Relaxed crystal structures

BaFeSn (P4/nmm), relaxed in r2SCAN:
{"group": "P4/nmm", "origin": 2, "cell": {"a": 4.743, "c": 7.899}, "sites": [["Ba", "2c", 0.25, 0.25, 0.3176], ["Fe", "2a", 0.75, 0.25, 0], ["Sn", "2c", 0.25, 0.25, 0.8206]]}

BaFeSn (P63/mmc), relaxed in r2SCAN:
{"group": "P6_3/mmc", "cell": {"a": 4.63, "c": 10.305}, "sites": [["Ba", "2a", 0, 0, 0], ["Fe", "2c", "1/3", "2/3", 0.25], ["Sn", "2d", "1/3", "2/3", 0.75]]}

BaFeSn (Pmma), relaxed in r2SCAN:
{"group": "Pmma", "cell": {"a": 4.454, "b": 5.39, "c": 30.114}, "sites": [["Ba", "2e", 0.25, 0, 0.0584], ["Ba", "2e", 0.25, 0, 0.6301], ["Ba", "2f", 0.25, 0.5, 0.2723], ["Ba", "2f", 0.25, 0.5, 0.845], ["Fe", "2e", 0.25, 0, 0.5308], ["Fe", "2f", 0.25, 0.5, 0.54], ["Fe", "4k", 0.25, 0.2423, 0.467], ["Sn", "2e", 0.25, 0, 0.1814], ["Sn", "2e", 0.25, 0, 0.7566], ["Sn", "2f", 0.25, 0.5, 0.3933], ["Sn", "2f", 0.25, 0.5, 0.9689]]}

BaFeSn (Pmma), relaxed in r2SCAN:
{"group": "Pmma", "cell": {"a": 4.47, "b": 5.414, "c": 89.378}, "sites": [["Fe", "2e", 0.25, 0, 0.5116], ["Fe", "2f", 0.25, 0.5, 0.5114], ["Fe", "4k", 0.25, 0.2509, 0.4885], ["Fe", "2e", 0.25, 0, 0.4657], ["Fe", "2f", 0.25, 0.5, 0.4652], ["Fe", "4k", 0.25, 0.2569, 0.5346], ["Fe", "2e", 0.25, 0, 0.5558], ["Fe", "2f", 0.25, 0.5, 0.5591], ["Fe", "4k", 0.25, 0.2329, 0.4426], ["Sn", "2f", 0.25, 0.5, 0.4181], ["Ba", "2e", 0.25, 0, 0.5894], ["Ba", "2f", 0.25, 0.5, 0.3774], ["Sn", "2e", 0.25, 0, 0.6322], ["Sn", "2e", 0.25, 0, 0.3469], ["Ba", "2f", 0.25, 0.5, 0.6618], ["Ba", "2e", 0.25, 0, 0.3055], ["Sn", "2f", 0.25, 0.5, 0.7035], ["Sn", "2f", 0.25, 0.5, 0.2756], ["Ba", "2e", 0.25, 0, 0.7335], ["Ba", "2f", 0.25, 0.5, 0.234], ["Sn", "2e", 0.25, 0, 0.775], ["Sn", "2e", 0.25, 0, 0.204], ["Ba", "2f", 0.25, 0.5, 0.805], ["Ba", "2e", 0.25, 0, 0.1625], ["Sn", "2f", 0.25, 0.5, 0.8465], ["Sn", "2f", 0.25, 0.5, 0.1325], ["Ba", "2e", 0.25, 0, 0.8765], ["Ba", "2f", 0.25, 0.5, 0.091], ["Sn", "2e", 0.25, 0, 0.918], ["Sn", "2e", 0.25, 0, 0.061], ["Ba", "2f", 0.25, 0.5, 0.948], ["Ba", "2e", 0.25, 0, 0.0195], ["Sn", "2f", 0.25, 0.5, 0.9895]]}

BaSn (Pm-3m), relaxed in r2SCAN:
{"group": "Pm-3m", "cell": {"a": 4.242}, "sites": [["Ba", "1a", 0, 0, 0], ["Sn", "1b", 0.5, 0.5, 0.5]]}

BaFeSn (P-1), relaxed in r2SCAN:
{"group": "P-1", "cell": {"a": 4.7, "b": 5.265, "c": 95.926, "alpha": 90.13, "beta": 91.49, "gamma": 89.53}, "sites": [["Fe", "2i", 0.8824, 0.2856, 0.0026], ["Fe", "2i", 0.6455, 0.8571, 0.0078], ["Fe", "2i", 0.4095, 0.4255, 0.0127], ["Fe", "2i", 0.173, 0.9978, 0.0178], ["Fe", "2i", 0.9379, 0.5673, 0.023], ["Fe", "2i", 0.704, 0.1401, 0.0283], ["Fe", "2i", 0.469, 0.7091, 0.0332], ["Fe", "2i", 0.2304, 0.2794, 0.0383], ["Fe", "2i", -0.002, 0.8472, 0.0435], ["Fe", "2i", 0.7604, 0.4355, 0.0496], ["Fe", "2i", 0.5323, 0.9752, 0.0539], ["Fe", "2i", 0.2905, 0.5646, 0.058], ["Fe", "2i", 0.0607, 0.1469, 0.0624], ["Sn", "2i", 0.5552, 0.2502, 0.0773], ["Ba", "2i", 0.017, 0.7271, 0.0859], ["Ba", "2i", 0.5438, 0.2356, 0.1161], ["Sn", "2i", 0.0493, 0.7362, 0.1252], ["Sn", "2i", 0.5596, 0.7361, 0.1442], ["Ba", "2i", 0.064, 0.2367, 0.1525], ["Ba", "2i", 0.5801, 0.7379, 0.183], ["Sn", "2i", 0.0846, 0.2382, 0.1915], ["Sn", "2i", 0.5947, 0.2389, 0.2106], ["Ba", "2i", 0.0992, 0.7392, 0.219], ["Ba", "2i", 0.6153, 0.2404, 0.2495], ["Sn", "2i", 0.1198, 0.7407, 0.2579], ["Sn", "2i", 0.6299, 0.7414, 0.277], ["Ba", "2i", 0.1344, 0.2417, 0.2855], ["Ba", "2i", 0.6507, 0.7429, 0.3159], ["Sn", "2i", 0.1552, 0.2432, 0.3244], ["Sn", "2i", 0.6653, 0.2439, 0.3435], ["Ba", "2i", 0.1699, 0.7443, 0.3519], ["Ba", "2i", 0.6864, 0.2454, 0.3823], ["Sn", "2i", 0.191, 0.7458, 0.3908], ["Sn", "2i", 0.7011, 0.7465, 0.4099], ["Ba", "2i", 0.2057, 0.2468, 0.4184], ["Ba", "2i", 0.7224, 0.748, 0.4488], ["Sn", "2i", 0.2269, 0.2484, 0.4572], ["Sn", "2i", 0.737, 0.249, 0.4763], ["Ba", "2i", 0.2416, 0.7494, 0.4848]]}

BaFeSn (P-1), relaxed in r2SCAN:
{"group": "P-1", "cell": {"a": 4.699, "b": 6.885, "c": 74.166, "alpha": 88.01, "beta": 89.84, "gamma": 90.63}, "sites": [["Fe", "2i", 0.273, 0.0839, 0.0022], ["Fe", "2i", 0.8198, 0.2517, 0.0068], ["Fe", "2i", 0.3621, 0.4147, 0.0121], ["Fe", "2i", 0.904, 0.5779, 0.0175], ["Fe", "2i", 0.4475, 0.745, 0.022], ["Fe", "2i", 0.993, 0.9131, 0.0263], ["Fe", "2i", 0.5472, 0.0817, 0.0306], ["Fe", "2i", 0.0881, 0.2481, 0.0363], ["Fe", "2i", 0.6265, 0.4084, 0.0429], ["Fe", "2i", 0.1697, 0.5784, 0.047], ["Fe", "2i", 0.7122, 0.7533, 0.0509], ["Fe", "2i", 0.2533, 0.9256, 0.0536], ["Fe", "2i", 0.7828, 0.0885, 0.0598], ["Sn", "2i", 0.2836, 0.2639, 0.0716], ["Ba", "2i", 0.2888, 0.7337, 0.0911], ["Ba", "2i", 0.7851, 0.2087, 0.1086], ["Sn", "2i", 0.7827, 0.7007, 0.1287], ["Sn", "2i", 0.2846, 0.9441, 0.1381], ["Ba", "2i", 0.2789, 0.43, 0.1576], ["Ba", "2i", 0.7819, 0.8791, 0.1756], ["Sn", "2i", 0.7759, 0.3689, 0.1952], ["Sn", "2i", 0.2787, 0.6099, 0.2049], ["Ba", "2i", 0.2726, 0.0991, 0.2243], ["Ba", "2i", 0.776, 0.5477, 0.2423], ["Sn", "2i", 0.7698, 0.037, 0.2618], ["Sn", "2i", 0.2727, 0.2785, 0.2716], ["Ba", "2i", 0.2665, 0.7678, 0.291], ["Ba", "2i", 0.7699, 0.2168, 0.309], ["Sn", "2i", 0.7637, 0.706, 0.3285], ["Sn", "2i", 0.2666, 0.9477, 0.3382], ["Ba", "2i", 0.2604, 0.4369, 0.3577], ["Ba", "2i", 0.7638, 0.8861, 0.3757], ["Sn", "2i", 0.7576, 0.3752, 0.3952], ["Sn", "2i", 0.2606, 0.617, 0.4049], ["Ba", "2i", 0.2544, 0.1061, 0.4243], ["Ba", "2i", 0.7578, 0.5553, 0.4423], ["Sn", "2i", 0.7516, 0.0445, 0.4618], ["Sn", "2i", 0.2545, 0.2863, 0.4715], ["Ba", "2i", 0.2483, 0.7754, 0.491]]}

BaFeSn (P-1), relaxed in r2SCAN:
{"group": "P-1", "cell": {"a": 4.71, "b": 5.2, "c": 96.414, "alpha": 90.49, "beta": 92.04, "gamma": 89.47}, "sites": [["Fe", "2i", 0.8827, 0.2856, 0.0025], ["Fe", "2i", 0.6496, 0.8568, 0.0077], ["Fe", "2i", 0.4159, 0.4285, 0.0128], ["Fe", "2i", 0.1818, 0.0008, 0.0178], ["Fe", "2i", 0.9502, 0.5708, 0.023], ["Fe", "2i", 0.7198, 0.1408, 0.0282], ["Fe", "2i", 0.4865, 0.7162, 0.0333], ["Fe", "2i", 0.2536, 0.2865, 0.0386], ["Fe", "2i", 0.0288, 0.8474, 0.0438], ["Fe", "2i", 0.7829, 0.4294, 0.0487], ["Fe", "2i", 0.5645, 0.0016, 0.0541], ["Fe", "2i", 0.3514, 0.5761, 0.0593], ["Fe", "2i", 0.0843, 0.1542, 0.0624], ["Sn", "2i", 0.8903, 0.6883, 0.0737], ["Ba", "2i", 0.4741, 0.1793, 0.0869], ["Ba", "2i", 0.9709, 0.6905, 0.1158], ["Sn", "2i", 0.4764, 0.1921, 0.1249], ["Sn", "2i", 0.9896, 0.1951, 0.1439], ["Ba", "2i", 0.4963, 0.6965, 0.1524], ["Ba", "2i", 0.0186, 0.2012, 0.1827], ["Sn", "2i", 0.5249, 0.7026, 0.1913], ["Sn", "2i", 0.0387, 0.7054, 0.2103], ["Ba", "2i", 0.545, 0.2067, 0.2189], ["Ba", "2i", 0.067, 0.7115, 0.2492], ["Sn", "2i", 0.5732, 0.2129, 0.2578], ["Sn", "2i", 0.0871, 0.2157, 0.2768], ["Ba", "2i", 0.5934, 0.7171, 0.2854], ["Ba", "2i", 0.1154, 0.2218, 0.3157], ["Sn", "2i", 0.6217, 0.7231, 0.3243], ["Sn", "2i", 0.1356, 0.7259, 0.3433], ["Ba", "2i", 0.6418, 0.2273, 0.3519], ["Ba", "2i", 0.164, 0.732, 0.3822], ["Sn", "2i", 0.6702, 0.2333, 0.3908], ["Sn", "2i", 0.1841, 0.2362, 0.4098], ["Ba", "2i", 0.6904, 0.7375, 0.4184], ["Ba", "2i", 0.2125, 0.2421, 0.4486], ["Sn", "2i", 0.7188, 0.7435, 0.4573], ["Sn", "2i", 0.2327, 0.7463, 0.4763], ["Ba", "2i", 0.7389, 0.2477, 0.4849]]}

BaFeSn (Cmcm), relaxed in r2SCAN:
{"group": "Cmcm", "cell": {"a": 5.415, "b": 119.469, "c": 4.471}, "sites": [["Ba", "4c", 0, 0.0146, 0.25], ["Ba", "4c", 0, 0.1216, 0.25], ["Ba", "4c", 0, 0.354, 0.25], ["Ba", "4c", 0, 0.4611, 0.25], ["Ba", "4c", 0, 0.5681, 0.25], ["Ba", "4c", 0, 0.6754, 0.25], ["Ba", "4c", 0, 0.7997, 0.25], ["Ba", "4c", 0, 0.9076, 0.25], ["Fe", "4c", 0, 0.2414, 0.25], ["Fe", "4c", 0, 0.277, 0.25], ["Fe", "4c", 0, 0.7412, 0.25], ["Fe", "4c", 0, 0.7746, 0.25], ["Fe", "8g", 0.2329, 0.2241, 0.25], ["Fe", "8g", 0.2441, 0.2586, 0.25], ["Sn", "4c", 0, 0.0457, 0.25], ["Sn", "4c", 0, 0.1525, 0.25], ["Sn", "4c", 0, 0.3852, 0.25], ["Sn", "4c", 0, 0.4922, 0.25], ["Sn", "4c", 0, 0.5991, 0.25], ["Sn", "4c", 0, 0.7057, 0.25], ["Sn", "4c", 0, 0.8319, 0.25], ["Sn", "4c", 0, 0.9387, 0.25]]}
